Relaxed surfaces of Co2Ta4Se13 (C2/m)

Miller indices refer to the conventional cell with roughly a = 13.8 Å, b = 3.4 Å, c = 19.6 Å, beta = 108.2°. A slab's termination, or an adsorbate's site, needn't be the most stable one. Unless it was free, the lattice is the bulk crystal's, which may come from another functional.

A (20-1) slab (2 Co, 13 Se and 4 Ta atoms), relaxed in RPBE:
19
Lattice="3.3986 0 0 1.6993 18.6068 0 0 0 20.1444" pbc="T T F"
Se 3.399 14.058 7.3
Se 1.699 11.165 7.53
Se 1.699 17.055 7.893
Se 3.399 8.328 8.798
Co 1.699 13.227 8.752
Se 3.399 2.391 8.932
Ta 3.399 15.626 9.292
Ta 3.399 10.938 9.448
Se 1.699 5.324 9.658
Se 0 0 10.072
Se 3.399 13.283 10.486
Ta 1.699 7.669 10.697
Ta 1.699 2.981 10.853
Se 1.699 16.216 11.213
Se 1.699 10.278 11.346
Co 3.399 5.38 11.392
Se 3.399 1.552 12.251
Se 3.399 7.441 12.614
Se 1.699 4.549 12.844

A (20-1) slab with H added as an adsorbate (4 Co, 1 H, 26 Se and 8 Ta atoms), relaxed in RPBE with the first 20 atoms held:
39
Lattice="6.7972 0 0 1.6993 18.6068 0 0 0 20.1444" pbc="T T F"
Se 3.399 14.058 6.05
Se 6.797 14.058 6.05
Se 1.699 11.165 6.28
Se 5.098 11.165 6.28
Se 1.699 17.055 6.643
Se 5.098 17.055 6.643
Se 3.399 8.328 7.548
Se 6.797 8.328 7.548
Co 1.699 13.227 7.502
Co 5.098 13.227 7.502
Se 3.399 2.391 7.682
Se 6.797 2.391 7.682
Ta 3.399 15.626 8.042
Ta 6.797 15.626 8.042
Ta 3.399 10.938 8.198
Ta 6.797 10.938 8.198
Se 1.699 5.324 8.408
Se 5.098 5.324 8.408
Se 0 0 8.822
Se 3.399 0 8.822
Se 3.388 13.281 9.246
Se 6.806 13.281 9.246
Ta 1.699 7.679 9.445
Ta 5.099 7.679 9.444
Ta 1.703 3 9.611
Ta 5.098 3.001 9.615
Se 1.7 16.213 9.959
Se 5.099 16.207 9.961
Co 3.401 5.395 10.134
Co 6.797 5.383 10.148
Se 1.702 10.276 10.097
Se 5.1 10.278 10.097
Se 3.399 1.572 10.999
Se 6.799 1.689 11.249
Se 6.797 7.449 11.365
Se 3.399 7.453 11.362
Se 1.711 4.583 11.594
Se 5.086 4.581 11.598
H 6.822 2.647 12.43

A (20-1) slab with H added as an adsorbate (4 Co, 1 H, 26 Se and 8 Ta atoms), relaxed in RPBE with the first 20 atoms held:
39
Lattice="6.7972 0 0 1.6993 18.6068 0 0 0 20.1444" pbc="T T F"
Se 3.399 14.058 6.05
Se 6.797 14.058 6.05
Se 1.699 11.165 6.28
Se 5.098 11.165 6.28
Se 1.699 17.055 6.643
Se 5.098 17.055 6.643
Se 3.399 8.328 7.548
Se 6.797 8.328 7.548
Co 1.699 13.227 7.502
Co 5.098 13.227 7.502
Se 3.399 2.391 7.682
Se 6.797 2.391 7.682
Ta 3.399 15.626 8.042
Ta 6.797 15.626 8.042
Ta 3.399 10.938 8.198
Ta 6.797 10.938 8.198
Se 1.699 5.324 8.408
Se 5.098 5.324 8.408
Se 0 0 8.822
Se 3.399 0 8.822
H 3.465 18.603 8.819
Se 3.399 13.279 9.24
Se 6.795 13.281 9.239
Ta 1.699 7.683 9.447
Ta 5.098 7.683 9.447
Ta 1.699 3.031 9.612
Ta 5.106 3.014 9.612
Se 1.707 16.201 9.96
Se 5.091 16.212 9.963
Co 3.4 5.382 10.147
Co 6.797 5.382 10.148
Se 1.702 10.281 10.101
Se 5.101 10.281 10.101
Se 3.393 1.575 10.991
Se 6.811 1.583 10.998
Se 3.401 7.452 11.364
Se 6.797 7.451 11.364
Se 1.7 4.576 11.619
Se 5.098 4.563 11.616

A (20-1) slab with H added as an adsorbate (4 Co, 1 H, 26 Se and 8 Ta atoms, net moment 0.9 μB), relaxed in RPBE with the first 20 atoms held:
39
Lattice="6.7972 0 0 1.6993 18.6068 0 0 0 20.1444" pbc="T T F"
Se 3.399 14.058 6.05
Se 6.797 14.058 6.05
Se 1.699 11.165 6.28
Se 5.098 11.165 6.28
Se 1.699 17.055 6.643
Se 5.098 17.055 6.643
Se 3.399 8.328 7.548
Se 6.797 8.328 7.548
Co 1.699 13.227 7.502
Co 5.098 13.227 7.502
Se 3.399 2.391 7.682
Se 6.797 2.391 7.682
Ta 3.399 15.626 8.042
Ta 6.797 15.626 8.042
Ta 3.399 10.938 8.198
Ta 6.797 10.938 8.198
Se 1.699 5.324 8.408
Se 5.098 5.324 8.408
Se 0 0 8.822
Se 3.399 0 8.822
Se 3.389 13.277 9.245
Se 6.806 13.278 9.245
Ta 1.699 7.686 9.442
Ta 5.098 7.687 9.442
Ta 1.71 2.999 9.627
Ta 5.091 2.999 9.627
Se 1.7 16.202 9.968
Se 5.099 16.217 9.965
Co 3.4 5.395 10.125
Co 6.797 5.386 10.148
Se 1.701 10.281 10.1
Se 5.101 10.284 10.102
Se 3.4 1.543 11.003
H 6.798 0.465 11.148
Se 3.399 7.461 11.354
Se 6.797 7.456 11.36
Se 6.8 1.928 11.455
Se 1.723 4.607 11.602
Se 5.073 4.605 11.603

A (20-1) slab with H added as an adsorbate (4 Co, 1 H, 26 Se and 8 Ta atoms, net moment 0.3 μB), relaxed in RPBE with the first 20 atoms held:
39
Lattice="6.7972 0 0 1.6993 18.6068 0 0 0 20.1444" pbc="T T F"
Se 3.399 14.058 6.05
Se 6.797 14.058 6.05
Se 1.699 11.165 6.28
Se 5.098 11.165 6.28
Se 1.699 17.055 6.643
Se 5.098 17.055 6.643
Se 3.399 8.328 7.548
Se 6.797 8.328 7.548
Co 1.699 13.227 7.502
Co 5.098 13.227 7.502
Se 3.399 2.391 7.682
Se 6.797 2.391 7.682
Ta 3.399 15.626 8.042
Ta 6.797 15.626 8.042
Ta 3.399 10.938 8.198
Ta 6.797 10.938 8.198
Se 1.699 5.324 8.408
Se 5.098 5.324 8.408
Se 0 0 8.822
Se 3.399 0 8.822
Se 3.398 13.277 9.24
Se 6.797 13.277 9.24
Ta 1.695 7.684 9.44
Ta 5.094 7.687 9.414
Ta 1.701 2.976 9.61
Ta 5.1 2.97 9.602
Se 1.701 16.22 9.965
Se 5.099 16.219 9.965
Se 1.702 10.276 10.099
Se 5.099 10.28 10.092
Co 3.401 5.387 10.154
Co 6.799 5.382 10.151
Se 3.4 1.543 11.002
Se 6.799 1.542 11.001
H 1.78 7.777 11.337
Se 3.516 7.391 11.424
Se 6.701 7.41 11.397
Se 1.699 4.535 11.603
Se 5.103 4.509 11.603

A (20-1) slab with H added as an adsorbate (4 Co, 1 H, 26 Se and 8 Ta atoms, net moment 1 μB), relaxed in RPBE with the first 20 atoms held:
39
Lattice="6.7972 0 0 1.6993 18.6068 0 0 0 20.1444" pbc="T T F"
Se 3.399 14.058 6.05
Se 6.797 14.058 6.05
Se 1.699 11.165 6.28
Se 5.098 11.165 6.28
Se 1.699 17.055 6.643
Se 5.098 17.055 6.643
Se 3.399 8.328 7.548
Se 6.797 8.328 7.548
Co 1.699 13.227 7.502
Co 5.098 13.227 7.502
Se 3.399 2.391 7.682
Se 6.797 2.391 7.682
Ta 3.399 15.626 8.042
Ta 6.797 15.626 8.042
Ta 3.399 10.938 8.198
Ta 6.797 10.938 8.198
Se 1.699 5.324 8.408
Se 5.098 5.324 8.408
Se 0 0 8.822
Se 3.399 0 8.822
H 1.699 14.78 7.964
Se 3.456 13.249 9.28
Se 6.742 13.251 9.274
Ta 1.699 7.675 9.448
Ta 5.098 7.674 9.447
Ta 1.698 2.977 9.603
Ta 5.101 2.976 9.603
Se 5.099 16.208 9.969
Se 1.701 16.272 10.019
Co 3.398 5.364 10.145
Co 6.798 5.361 10.144
Se 1.703 10.274 10.105
Se 5.102 10.269 10.104
Se 3.399 1.526 10.99
Se 6.798 1.537 10.997
Se 3.4 7.428 11.365
Se 6.798 7.425 11.366
Se 1.7 4.536 11.6
Se 5.097 4.537 11.599

A (20-1) slab with O added as an adsorbate (4 Co, 1 O, 26 Se and 8 Ta atoms), relaxed in RPBE with the first 20 atoms held:
39
Lattice="6.7972 0 0 1.6993 18.6068 0 0 0 20.1444" pbc="T T F"
Se 3.399 14.058 6.05
Se 6.797 14.058 6.05
Se 1.699 11.165 6.28
Se 5.098 11.165 6.28
Se 1.699 17.055 6.643
Se 5.098 17.055 6.643
Se 3.399 8.328 7.548
Se 6.797 8.328 7.548
Co 1.699 13.227 7.502
Co 5.098 13.227 7.502
Se 3.399 2.391 7.682
Se 6.797 2.391 7.682
Ta 3.399 15.626 8.042
Ta 6.797 15.626 8.042
Ta 3.399 10.938 8.198
Ta 6.797 10.938 8.198
Se 1.699 5.324 8.408
Se 5.098 5.324 8.408
Se 0 0 8.822
Se 3.399 0 8.822
Se 3.399 13.281 9.241
Se 6.795 13.281 9.241
Ta 5.098 7.703 9.45
Ta 1.698 7.702 9.45
Ta 1.728 3.053 9.632
Ta 5.068 3.051 9.634
Se 1.7 16.206 9.965
Se 5.099 16.227 9.965
Co 3.4 5.435 10.142
Co 6.799 5.438 10.137
Se 1.702 10.295 10.103
Se 5.1 10.295 10.103
O 3.398 2.339 10.749
Se 6.795 1.632 11.022
Se 3.395 0.522 11.295
Se 3.399 7.493 11.368
Se 6.797 7.498 11.365
Se 1.68 4.635 11.606
Se 5.118 4.635 11.606

A (20-1) slab with O added as an adsorbate (4 Co, 1 O, 26 Se and 8 Ta atoms), relaxed in RPBE with the first 20 atoms held:
39
Lattice="6.7972 0 0 1.6993 18.6068 0 0 0 20.1444" pbc="T T F"
Se 3.399 14.058 6.05
Se 6.797 14.058 6.05
Se 1.699 11.165 6.28
Se 5.098 11.165 6.28
Se 1.699 17.055 6.643
Se 5.098 17.055 6.643
Se 3.399 8.328 7.548
Se 6.797 8.328 7.548
Co 1.699 13.227 7.502
Co 5.098 13.227 7.502
Se 3.399 2.391 7.682
Se 6.797 2.391 7.682
Ta 3.399 15.626 8.042
Ta 6.797 15.626 8.042
Ta 3.399 10.938 8.198
Ta 6.797 10.938 8.198
Se 1.699 5.324 8.408
Se 5.098 5.324 8.408
Se 0 0 8.822
Se 3.399 0 8.822
Se 3.397 13.28 9.242
Se 6.797 13.282 9.239
Ta 1.698 7.645 9.437
Ta 5.097 7.672 9.438
Ta 1.698 3.013 9.6
Ta 5.1 2.988 9.626
Se 1.699 16.223 9.955
Se 5.1 16.221 9.956
Se 1.701 10.269 10.087
Se 5.099 10.274 10.096
Co 3.401 5.349 10.153
Co 6.793 5.353 10.152
O 1.713 1.492 10.543
Se 3.932 1.218 11.238
Se 6.281 1.22 11.233
Se 3.398 7.436 11.354
Se 6.798 7.438 11.354
Se 1.698 4.561 11.618
Se 5.099 4.564 11.607

A (20-1) slab with O added as an adsorbate (4 Co, 1 O, 26 Se and 8 Ta atoms), relaxed in RPBE with the first 20 atoms held:
39
Lattice="6.7972 0 0 1.6993 18.6068 0 0 0 20.1444" pbc="T T F"
Se 3.399 14.058 6.05
Se 6.797 14.058 6.05
Se 1.699 11.165 6.28
Se 5.098 11.165 6.28
Se 1.699 17.055 6.643
Se 5.098 17.055 6.643
Se 3.399 8.328 7.548
Se 6.797 8.328 7.548
Co 1.699 13.227 7.502
Co 5.098 13.227 7.502
Se 3.399 2.391 7.682
Se 6.797 2.391 7.682
Ta 3.399 15.626 8.042
Ta 6.797 15.626 8.042
Ta 3.399 10.938 8.198
Ta 6.797 10.938 8.198
Se 1.699 5.324 8.408
Se 5.098 5.324 8.408
Se 0 0 8.822
Se 3.399 0 8.822
Se 3.397 13.279 9.243
Se 6.797 13.278 9.243
Ta 1.699 7.686 9.446
Ta 5.099 7.697 9.428
Ta 5.1 2.976 9.602
Ta 1.7 3.017 9.696
Se 1.7 16.222 9.964
Se 5.1 16.221 9.965
Se 1.702 10.289 10.098
Se 5.1 10.297 10.098
Co 3.391 5.412 10.159
Co 6.805 5.413 10.158
Se 3.438 1.46 10.929
Se 6.758 1.459 10.929
Se 3.428 7.528 11.356
Se 6.769 7.53 11.356
Se 5.098 4.529 11.596
Se 1.7 5.018 11.748
O 1.698 3.254 11.877

A (20-1) slab with O added as an adsorbate (4 Co, 1 O, 26 Se and 8 Ta atoms), relaxed in RPBE with the first 20 atoms held:
39
Lattice="6.7972 0 0 1.6993 18.6068 0 0 0 20.1444" pbc="T T F"
Se 3.399 14.058 6.05
Se 6.797 14.058 6.05
Se 1.699 11.165 6.28
Se 5.098 11.165 6.28
Se 1.699 17.055 6.643
Se 5.098 17.055 6.643
Se 3.399 8.328 7.548
Se 6.797 8.328 7.548
Co 1.699 13.227 7.502
Co 5.098 13.227 7.502
Se 3.399 2.391 7.682
Se 6.797 2.391 7.682
Ta 3.399 15.626 8.042
Ta 6.797 15.626 8.042
Ta 3.399 10.938 8.198
Ta 6.797 10.938 8.198
Se 1.699 5.324 8.408
Se 5.098 5.324 8.408
Se 0 0 8.822
Se 3.399 0 8.822
O 4.85 10.134 9.185
Se 6.807 13.282 9.229
Se 3.411 13.273 9.252
Ta 1.888 7.567 9.488
Ta 1.71 2.958 9.614
Ta 5.121 3 9.586
Ta 5.344 8.189 9.586
Se 1.698 16.193 9.966
Se 5.099 16.192 9.963
Co 3.427 5.307 10.148
Co 6.866 5.27 10.152
Se 2.092 10.148 10.372
Se 6.564 10.382 10.875
Se 3.42 1.517 10.978
Se 6.809 1.511 10.983
Se 6.916 7.269 11.375
Se 3.561 7.391 11.37
Se 1.748 4.473 11.643
Se 5.134 4.502 11.611

A (20-1) slab with O added as an adsorbate (4 Co, 1 O, 26 Se and 8 Ta atoms), relaxed in RPBE with the first 20 atoms held:
39
Lattice="6.7972 0 0 1.6993 18.6068 0 0 0 20.1444" pbc="T T F"
Se 3.399 14.058 6.05
Se 6.797 14.058 6.05
Se 1.699 11.165 6.28
Se 5.098 11.165 6.28
Se 1.699 17.055 6.643
Se 5.098 17.055 6.643
Se 3.399 8.328 7.548
Se 6.797 8.328 7.548
Co 1.699 13.227 7.502
Co 5.098 13.227 7.502
Se 3.399 2.391 7.682
Se 6.797 2.391 7.682
Ta 3.399 15.626 8.042
Ta 6.797 15.626 8.042
Ta 3.399 10.938 8.198
Ta 6.797 10.938 8.198
Se 1.699 5.324 8.408
Se 5.098 5.324 8.408
Se 0 0 8.822
Se 3.399 0 8.822
Se 3.398 13.282 9.232
Se 6.797 13.247 9.251
Ta 1.697 7.674 9.445
Ta 5.099 7.669 9.449
Ta 1.7 2.97 9.612
Ta 5.098 2.97 9.59
O 6.821 16.238 9.741
Co 3.395 5.367 10.143
Co 6.799 5.366 10.143
Se 1.703 10.272 10.097
Se 5.096 10.271 10.096
Se 2.238 16.43 10.338
Se 4.583 16.431 10.33
Se 3.401 1.536 10.992
Se 6.798 1.536 10.991
Se 3.397 7.431 11.364
Se 6.798 7.431 11.364
Se 1.699 4.542 11.597
Se 5.097 4.535 11.588

A (20-1) slab (4 Co, 26 Se and 8 Ta atoms), relaxed in RPBE with the first 20 atoms held:
38
Lattice="6.7972 0 0 1.6993 18.6068 0 0 0 20.1444" pbc="T T F"
Se 3.399 14.058 6.05
Se 6.797 14.058 6.05
Se 1.699 11.165 6.28
Se 5.098 11.165 6.28
Se 1.699 17.055 6.643
Se 5.098 17.055 6.643
Se 3.399 8.328 7.548
Se 6.797 8.328 7.548
Co 1.699 13.227 7.502
Co 5.098 13.227 7.502
Se 3.399 2.391 7.682
Se 6.797 2.391 7.682
Ta 3.399 15.626 8.042
Ta 6.797 15.626 8.042
Ta 3.399 10.938 8.198
Ta 6.797 10.938 8.198
Se 1.699 5.324 8.408
Se 5.098 5.324 8.408
Se 0 0 8.822
Se 3.399 0 8.822
Se 3.396 13.281 9.24
Se 6.795 13.281 9.24
Ta 1.699 7.672 9.449
Ta 5.099 7.671 9.449
Ta 1.701 2.979 9.603
Ta 5.099 2.979 9.604
Se 1.702 16.214 9.964
Se 5.1 16.214 9.964
Co 3.399 5.367 10.145
Co 6.798 5.368 10.145
Se 1.702 10.274 10.097
Se 5.101 10.274 10.096
Se 3.399 1.546 11.001
Se 6.798 1.545 11
Se 3.399 7.434 11.366
Se 6.798 7.434 11.366
Se 1.699 4.541 11.597
Se 5.097 4.542 11.597

A (20-1) slab with CO added as an adsorbate (1 C, 4 Co, 1 O, 26 Se and 8 Ta atoms), relaxed in RPBE with the first 20 atoms held:
40
Lattice="6.7972 0 0 1.6993 18.6068 0 0 0 20.1444" pbc="T T F"
Se 3.399 14.058 6.05
Se 6.797 14.058 6.05
Se 1.699 11.165 6.28
Se 5.098 11.165 6.28
Se 1.699 17.055 6.643
Se 5.098 17.055 6.643
Se 3.399 8.328 7.548
Se 6.797 8.328 7.548
Co 1.699 13.227 7.502
Co 5.098 13.227 7.502
Se 3.399 2.391 7.682
Se 6.797 2.391 7.682
Ta 3.399 15.626 8.042
Ta 6.797 15.626 8.042
Ta 3.399 10.938 8.198
Ta 6.797 10.938 8.198
Se 1.699 5.324 8.408
Se 5.098 5.324 8.408
Se 0 0 8.822
Se 3.399 0 8.822
Se 3.397 13.281 9.24
Se 6.796 13.281 9.239
Ta 1.699 7.671 9.449
Ta 5.098 7.671 9.449
Ta 1.7 2.979 9.604
Ta 5.099 2.979 9.604
Se 1.701 16.214 9.964
Se 5.099 16.214 9.964
Co 3.399 5.369 10.145
Co 6.797 5.368 10.145
Se 1.702 10.274 10.097
Se 5.101 10.274 10.097
Se 3.399 1.546 11.001
Se 6.798 1.546 11.001
Se 3.399 7.434 11.366
Se 6.798 7.434 11.366
Se 1.699 4.542 11.598
Se 5.098 4.542 11.598
O 6.825 13.194 13.602
C 7.388 12.376 14.162

A (20-1) slab (4 Co, 26 Se and 8 Ta atoms), relaxed in r2SCAN+rVV10:
38
Lattice="3.3986 0 0 1.6993 18.6068 0 0 0 26.7219" pbc="T T F"
Se 3.399 14.159 7.406
Se 1.699 11.304 7.583
Se 1.699 17.097 8.01
Se 3.399 8.441 8.731
Co 1.699 13.324 8.822
Se 3.399 2.41 8.943
Ta 3.399 15.677 9.393
Ta 3.399 11.035 9.451
Se 1.699 5.369 9.589
Se 3.399 0.076 10.102
Se 3.399 13.325 10.527
Ta 1.699 7.711 10.561
Ta 1.699 3.062 10.822
Co 3.399 5.436 11.286
Se 1.699 10.29 11.263
Se 1.699 16.302 11.264
Se 3.399 1.681 12.23
Se 3.399 7.499 12.434
Se 1.699 4.67 12.738
Se 1.699 14.12 13.983
Se 3.399 11.292 14.288
Se 3.399 17.11 14.492
Co 3.399 13.355 15.435
Se 1.699 2.489 15.458
Se 1.699 8.501 15.459
Ta 1.699 15.729 15.9
Se 3.399 5.465 16.195
Ta 1.699 11.08 16.161
Se 1.699 0.108 16.62
Se 1.699 13.421 17.133
Ta 3.399 3.113 17.329
Ta 3.399 7.756 17.271
Se 3.399 16.38 17.778
Co 1.699 5.467 17.9
Se 3.399 10.35 17.991
Se 1.699 1.694 18.712
Se 1.699 7.487 19.139
Se 3.399 4.632 19.316

A (40-3) slab (8 Co, 52 Se and 16 Ta atoms), relaxed in r2SCAN+rVV10:
76
Lattice="3.3986 0 0 1.6993 37.9716 0 0 0 29.998" pbc="T T F"
Se 3.399 8.5 7.653
Se 3.399 33.182 8.433
Se 1.699 36.168 8.565
Se 3.399 2.194 8.806
Se 1.699 5.202 8.798
Se 1.699 30.397 9.056
Ta 1.699 7.6 9.273
Co 1.699 32.586 9.964
Ta 3.399 34.988 10.165
Se 3.399 0.088 10.334
Ta 1.699 3.172 10.538
Co 3.399 5.566 10.49
Se 3.399 27.738 10.596
Ta 3.399 30.407 10.943
Se 3.399 7.915 11.128
Se 1.699 14.649 11.465
Se 3.399 17.672 11.482
Se 3.399 21.757 11.713
Se 3.399 32.842 11.65
Se 1.699 24.81 11.884
Se 1.699 35.921 11.899
Se 1.699 5.145 12.061
Se 3.399 2.086 12.173
Se 3.399 11.874 12.216
Ta 1.699 27.27 12.51
Se 1.699 29.93 12.844
Co 3.399 14.111 13.018
Ta 1.699 16.54 13.102
Se 3.399 19.633 13.26
Ta 1.699 22.71 13.452
Co 3.399 25.13 13.551
Se 1.699 9.328 13.967
Ta 1.699 12.003 14.102
Se 3.399 27.335 14.394
Se 1.699 14.463 14.686
Se 3.399 17.509 14.825
Se 1.699 34.344 14.899
Se 3.399 37.368 14.929
Se 3.399 21.57 15.069
Se 1.699 24.594 15.099
Se 1.699 3.457 15.173
Se 3.399 6.504 15.312
Se 3.399 31.604 15.604
Ta 3.399 8.964 15.896
Se 3.399 11.639 16.031
Co 3.399 33.809 16.447
Ta 1.699 36.228 16.546
Se 1.699 1.334 16.738
Ta 3.399 4.427 16.896
Co 1.699 6.855 16.98
Se 1.699 29.008 17.153
Ta 1.699 31.668 17.488
Se 1.699 9.092 17.782
Se 1.699 18.88 17.825
Se 3.399 15.822 17.937
Se 1.699 23.017 18.099
Se 1.699 34.129 18.114
Se 3.399 26.096 18.348
Se 3.399 37.181 18.285
Se 1.699 3.295 18.516
Se 3.399 6.317 18.533
Se 1.699 13.051 18.87
Ta 3.399 28.532 19.055
Se 3.399 31.2 19.402
Co 1.699 15.4 19.508
Ta 3.399 17.795 19.46
Se 1.699 20.879 19.664
Ta 3.399 23.951 19.833
Co 1.699 26.352 20.034
Ta 3.399 13.367 20.725
Se 1.699 28.541 20.942
Se 3.399 15.765 21.2
Se 1.699 18.772 21.192
Se 1.699 22.77 21.433
Se 3.399 25.756 21.565
Se 1.699 12.466 22.345

A (40-1) slab (8 Co, 52 Se and 16 Ta atoms), relaxed in r2SCAN+rVV10:
76
Lattice="3.3986 0 0 1.6993 37.6094 0 0 0 31.9505" pbc="T T F"
Se 3.399 10.401 7.757
Se 1.699 13.309 7.93
Se 3.399 16.164 8.912
Co 3.399 12.331 9.231
Ta 1.699 10.002 9.598
Ta 1.699 14.568 10.077
Se 3.399 19.918 10.477
Se 1.699 28.861 10.564
Se 3.399 8.562 10.773
Se 3.399 31.704 10.843
Se 1.699 12.043 10.939
Se 3.399 25.859 11.247
Se 3.399 17.438 11.253
Se 1.699 22.708 11.607
Se 1.699 34.507 11.907
Se 3.399 14.907 12.019
Co 1.699 30.658 12.108
Ta 1.699 20.236 12.437
Ta 3.399 28.301 12.366
Ta 1.699 24.86 12.945
Ta 3.399 32.888 13.044
Co 3.399 22.488 13.293
Se 3.399 0.625 13.519
Se 3.399 18.635 13.597
Se 3.399 30.389 13.792
Se 1.699 9.535 13.974
Se 1.699 27.287 14.044
Se 1.699 35.72 14.244
Se 3.399 12.343 14.273
Se 3.399 6.564 14.532
Se 1.699 21.495 14.601
Se 1.699 3.411 14.741
Se 3.399 24.34 14.758
Se 1.699 33.193 14.998
Se 1.699 15.158 15.337
Ta 1.699 0.905 15.483
Co 1.699 11.306 15.536
Ta 3.399 8.942 15.764
Ta 1.699 5.501 16.186
Co 3.399 3.137 16.414
Ta 3.399 13.538 16.468
Se 1.699 36.894 16.614
Se 1.699 18.859 16.953
Se 3.399 11.031 17.21
Se 3.399 27.712 17.192
Se 1.699 30.557 17.349
Se 1.699 7.878 17.419
Se 1.699 2.1 17.678
Se 1.699 16.332 17.706
Se 1.699 24.765 17.906
Se 3.399 4.908 17.977
Se 3.399 21.663 18.158
Se 1.699 13.818 18.431
Se 3.399 33.417 18.354
Co 3.399 29.564 18.657
Ta 3.399 19.164 18.906
Ta 1.699 27.192 19.005
Ta 1.699 31.816 19.513
Ta 3.399 23.751 19.585
Co 1.699 21.394 19.842
Se 3.399 37.145 19.932
Se 1.699 17.545 20.044
Se 1.699 29.344 20.343
Se 3.399 26.193 20.703
Se 3.399 34.614 20.697
Se 3.399 2.4 21.011
Se 3.399 20.348 21.108
Se 1.699 5.881 21.178
Se 1.699 23.191 21.387
Se 3.399 32.134 21.474
Ta 1.699 37.483 21.873
Ta 3.399 4.44 22.353
Co 1.699 2.111 22.719
Se 3.399 35.888 23.039
Se 3.399 1.133 24.02
Se 1.699 4.041 24.194
